Relaxed structures: Pm-3m ScF3(110) on I41/amd TiO2(112)

4 cells of ScF3(110) on 3 of TiO2(112), with [1-10] along [11-1]; the film is strained by −0.4% and −4.2% in the plane and +3.3% along its normal. The learned potential PET-MAD placed the film on the substrate, for up to three pairs of terminations. DFT then relaxed up to 6 Å on each side of the interface, with the rest of the substrate held and the rest of the film rigid, and the same atoms of each slab alone.

The interface (84 F, 96 O, 28 Sc and 48 Ti atoms), relaxed in r2SCAN+rVV10:
256
Lattice="0 5.4594 0 -16.0597 0 0 0 0 51.84" pbc="T T F"
O -10.784 2.22 6.576
O -5.431 2.22 6.576
O -0.078 2.22 6.576
O -11.97 4.95 6.577
O -6.616 4.95 6.577
O -1.263 4.95 6.577
Ti -11.832 1.005 7.563
Ti -6.478 1.005 7.563
Ti -1.125 1.005 7.563
Ti -10.923 3.733 7.562
Ti -5.57 3.733 7.562
Ti -0.217 3.733 7.562
O -15.993 0.151 8.556
O -10.64 0.151 8.556
O -5.286 0.151 8.556
O -12.113 2.88 8.557
O -6.76 2.88 8.557
O -1.406 2.88 8.557
O -13.38 0.786 8.818
O -8.027 0.786 8.818
O -2.674 0.786 8.818
O -14.726 3.515 8.819
O -9.373 3.515 8.819
O -4.019 3.515 8.819
Ti -13.465 2.453 9.845
Ti -8.112 2.453 9.845
Ti -2.759 2.453 9.845
Ti -14.641 5.182 9.842
Ti -9.287 5.182 9.842
Ti -3.934 5.182 9.842
O -14.734 1.464 10.81
O -9.381 1.464 10.81
O -4.028 1.464 10.81
O -13.372 4.193 10.812
O -8.019 4.193 10.812
O -2.665 4.193 10.812
O -12.069 2.121 11.195
O -6.716 2.121 11.195
O -1.363 2.121 11.195
O -16.037 4.851 11.194
O -10.683 4.851 11.194
O -5.33 4.851 11.194
Ti -10.707 1.102 12.157
Ti -5.353 1.102 12.157
Ti 0 1.102 12.157
Ti -12.045 3.832 12.157
Ti -6.692 3.832 12.157
Ti -1.338 3.832 12.157
O -12.045 0.102 13.129
O -6.692 0.102 13.129
O -1.338 0.102 13.129
O -10.707 2.831 13.129
O -5.353 2.831 13.129
O 0 2.831 13.129
O -14.721 0.79 13.517
O -9.368 0.79 13.517
O -4.015 0.79 13.517
O -13.383 3.52 13.517
O -8.03 3.52 13.517
O -2.677 3.52 13.517
Ti -14.721 2.519 14.489
Ti -9.368 2.519 14.489
Ti -4.015 2.519 14.489
Ti -13.383 5.249 14.489
Ti -8.03 5.249 14.489
Ti -2.677 5.249 14.489
O -13.383 1.519 15.462
O -8.03 1.519 15.462
O -2.677 1.519 15.462
O -14.721 4.249 15.462
O -9.368 4.249 15.462
O -4.015 4.249 15.462
O -10.707 2.208 15.85
O -5.353 2.208 15.85
O 0 2.208 15.85
O -12.045 4.937 15.85
O -6.692 4.937 15.85
O -1.338 4.937 15.85
Ti -12.045 1.207 16.822
Ti -6.692 1.207 16.822
Ti -1.338 1.207 16.822
Ti -10.707 3.937 16.822
Ti -5.353 3.937 16.822
Ti 0 3.937 16.822
O -10.707 0.207 17.795
O -5.353 0.207 17.795
O 0 0.207 17.795
O -12.045 2.937 17.795
O -6.692 2.937 17.795
O -1.338 2.937 17.795
O -13.383 0.895 18.182
O -8.03 0.895 18.182
O -2.677 0.895 18.182
O -14.721 3.625 18.182
O -9.368 3.625 18.182
O -4.015 3.625 18.182
Ti -13.383 2.625 19.155
Ti -8.03 2.625 19.155
Ti -2.677 2.625 19.155
Ti -14.721 5.354 19.155
Ti -9.368 5.354 19.155
Ti -4.015 5.354 19.155
O -14.754 1.622 20.098
O -9.422 1.631 20.08
O -4.047 1.636 20.084
O -13.378 4.343 20.136
O -8.002 4.366 20.094
O -2.7 4.342 20.162
O -12.046 2.296 20.524
O -6.693 2.307 20.504
O -1.374 2.303 20.536
O -10.692 4.99 20.542
O -5.345 5.042 20.485
O -0.025 5.021 20.53
Ti -6.616 4.035 21.408
Ti -10.742 1.27 21.468
Ti -5.31 1.343 21.491
Ti -0.06 1.286 21.459
Ti -12.047 4.005 21.517
Ti -1.369 4.036 21.57
O -12.046 0.241 22.477
O -6.595 0.27 22.47
O -1.347 0.271 22.52
O -5.388 3.024 22.479
O -0.062 2.995 22.525
O -9.288 0.988 22.639
O -10.801 2.956 22.604
O -14.726 0.979 22.731
O -3.939 1.031 22.718
O -8.059 3.721 22.699
O -13.456 3.635 22.803
O -2.717 3.674 22.928
Ti -8.073 0.085 23.619
Ti -13.544 0.011 23.702
Ti -2.815 0.065 23.836
Ti -9.258 2.909 23.764
Ti -14.726 2.792 23.866
Ti -4.071 2.818 23.939
O -14.885 4.435 24.732
O -13.449 1.53 24.808
O -8.296 1.645 24.774
O -9.231 4.447 24.751
O -4.16 4.512 24.779
O -3.183 1.527 24.997
F -5.589 2.113 24.991
F -12.248 4.695 25.044
F -16.054 1.907 25.051
F -1.473 5.015 25.161
F -6.789 5.107 25.151
F -10.46 1.056 26.062
Sc -15.986 0.262 26.234
Sc -4.965 0.516 26.166
Sc -12.357 0.645 26.449
Sc -8.498 0.445 26.451
F -14.226 0.227 27.128
F -6.662 0.832 27.234
F -12.456 2.381 27.377
F -8.672 4.227 27.482
F -0.527 4.366 27.54
F -4.283 1.8 27.595
F -4.517 4.572 27.575
F -0.44 1.607 27.699
F -8.93 1.547 28.022
F -11.93 4.925 27.999
F -14.481 3.227 29.048
F -6.483 3.176 29.021
Sc -0.446 3.118 29.094
Sc -4.457 3.182 29.066
F -2.45 3.205 29.13
Sc -12.45 3.27 29.144
Sc -8.497 3.148 29.157
F -10.488 3.158 29.363
F -12.495 1.819 30.583
F -8.48 1.819 30.583
F -4.465 1.819 30.583
F -0.45 1.819 30.583
F -12.495 4.548 30.583
F -8.48 4.548 30.583
F -4.465 4.548 30.583
F -0.45 4.548 30.583
F -14.502 0.454 32.055
Sc -12.495 0.454 32.055
F -10.487 0.454 32.055
Sc -8.48 0.454 32.055
F -6.472 0.454 32.055
Sc -4.465 0.454 32.055
F -2.457 0.454 32.055
Sc -0.45 0.454 32.055
F -12.495 1.819 33.528
F -8.48 1.819 33.528
F -4.465 1.819 33.528
F -0.45 1.819 33.528
F -12.495 4.548 33.528
F -8.48 4.548 33.528
F -4.465 4.548 33.528
F -0.45 4.548 33.528
F -14.502 3.184 35
Sc -12.495 3.184 35
F -10.487 3.184 35
Sc -8.48 3.184 35
F -6.472 3.184 35
Sc -4.465 3.184 35
F -2.457 3.184 35
Sc -0.45 3.184 35
F -12.495 1.819 36.473
F -8.48 1.819 36.473
F -4.465 1.819 36.473
F -0.45 1.819 36.473
F -12.495 4.548 36.473
F -8.48 4.548 36.473
F -4.465 4.548 36.473
F -0.45 4.548 36.473
F -14.502 0.454 37.945
Sc -12.495 0.454 37.945
F -10.487 0.454 37.945
Sc -8.48 0.454 37.945
F -6.472 0.454 37.945
Sc -4.465 0.454 37.945
F -2.457 0.454 37.945
Sc -0.45 0.454 37.945
F -12.495 1.819 39.418
F -8.48 1.819 39.418
F -4.465 1.819 39.418
F -0.45 1.819 39.418
F -12.495 4.548 39.418
F -8.48 4.548 39.418
F -4.465 4.548 39.418
F -0.45 4.548 39.418
F -14.499 3.175 40.877
Sc -12.49 3.191 40.885
F -10.484 3.175 40.877
Sc -8.475 3.191 40.885
F -6.469 3.175 40.877
Sc -4.46 3.191 40.885
F -2.454 3.175 40.877
Sc -0.445 3.191 40.885
F -12.491 1.699 42.263
F -8.476 1.699 42.263
F -4.461 1.699 42.263
F -0.446 1.699 42.263
F -12.495 4.399 42.453
F -8.48 4.399 42.453
F -4.465 4.399 42.453
F -0.45 4.399 42.453
Sc -12.487 0.504 43.809
Sc -8.472 0.504 43.809
Sc -4.457 0.504 43.809
Sc -0.442 0.504 43.809
F -14.496 0.146 43.935
F -10.481 0.146 43.935
F -6.466 0.146 43.935
F -2.451 0.146 43.935
F -12.496 1.636 45.258
F -8.481 1.636 45.258
F -4.466 1.636 45.258
F -0.451 1.636 45.258

The strained slab of Pm-3m ScF3(110) alone (84 F and 28 Sc atoms), relaxed in r2SCAN+rVV10:
112
Lattice="0 5.4594 0 -16.0597 0 0 0 0 33.6" pbc="T T F"
F -12.499 1.705 6.62
F -8.482 1.7 6.612
F -4.468 1.699 6.613
F -0.452 1.702 6.618
F -14.505 0.145 7.878
F -10.49 0.144 7.878
F -6.475 0.146 7.877
F -2.46 0.144 7.879
Sc -12.498 0.495 7.998
Sc -8.483 0.496 7.996
Sc -4.468 0.495 7.996
Sc -0.453 0.495 7.998
F -12.497 4.356 9.309
F -8.485 4.365 9.315
F -4.469 4.362 9.313
F -0.455 4.357 9.309
F -12.498 1.65 9.582
F -8.484 1.659 9.574
F -4.468 1.656 9.576
F -0.453 1.652 9.58
F -14.507 3.188 10.916
Sc -12.499 3.185 10.909
F -10.492 3.187 10.916
Sc -8.484 3.186 10.909
F -6.477 3.186 10.917
Sc -4.469 3.185 10.909
F -2.462 3.187 10.916
Sc -0.454 3.185 10.909
F -12.5 1.818 12.378
F -8.486 1.818 12.378
F -4.471 1.818 12.378
F -0.456 1.818 12.378
F -12.5 4.548 12.378
F -8.486 4.548 12.378
F -4.471 4.548 12.378
F -0.456 4.548 12.378
F -14.508 0.454 13.851
Sc -12.5 0.454 13.851
F -10.493 0.454 13.851
Sc -8.486 0.454 13.851
F -6.478 0.454 13.851
Sc -4.471 0.454 13.851
F -2.463 0.454 13.851
Sc -0.456 0.454 13.851
F -12.5 1.818 15.323
F -8.486 1.818 15.323
F -4.471 1.818 15.323
F -0.456 1.818 15.323
F -12.5 4.548 15.323
F -8.486 4.548 15.323
F -4.471 4.548 15.323
F -0.456 4.548 15.323
F -14.508 3.183 16.796
Sc -12.5 3.183 16.796
F -10.493 3.183 16.796
Sc -8.486 3.183 16.796
F -6.478 3.183 16.796
Sc -4.471 3.183 16.796
F -2.463 3.183 16.796
Sc -0.456 3.183 16.796
F -12.5 1.818 18.268
F -8.486 1.818 18.268
F -4.471 1.818 18.268
F -0.456 1.818 18.268
F -12.5 4.548 18.268
F -8.486 4.548 18.268
F -4.471 4.548 18.268
F -0.456 4.548 18.268
F -14.508 0.454 19.741
Sc -12.5 0.454 19.741
F -10.493 0.454 19.741
Sc -8.486 0.454 19.741
F -6.478 0.454 19.741
Sc -4.471 0.454 19.741
F -2.463 0.454 19.741
Sc -0.456 0.454 19.741
F -12.5 1.818 21.213
F -8.486 1.818 21.213
F -4.471 1.818 21.213
F -0.456 1.818 21.213
F -12.5 4.548 21.213
F -8.486 4.548 21.213
F -4.471 4.548 21.213
F -0.456 4.548 21.213
F -14.504 3.175 22.672
Sc -12.495 3.19 22.68
F -10.489 3.175 22.672
Sc -8.481 3.19 22.68
F -6.475 3.175 22.672
Sc -4.466 3.19 22.68
F -2.46 3.175 22.672
Sc -0.451 3.19 22.68
F -12.496 1.698 24.059
F -8.482 1.698 24.059
F -4.467 1.698 24.059
F -0.452 1.698 24.059
F -12.501 4.399 24.249
F -8.486 4.399 24.249
F -4.471 4.399 24.249
F -0.456 4.399 24.249
Sc -12.492 0.503 25.605
Sc -8.478 0.503 25.605
Sc -4.463 0.503 25.605
Sc -0.448 0.503 25.605
F -14.502 0.146 25.731
F -10.487 0.146 25.731
F -6.472 0.146 25.731
F -2.457 0.146 25.731
F -12.502 1.636 27.053
F -8.487 1.636 27.053
F -4.472 1.636 27.053
F -0.457 1.636 27.053
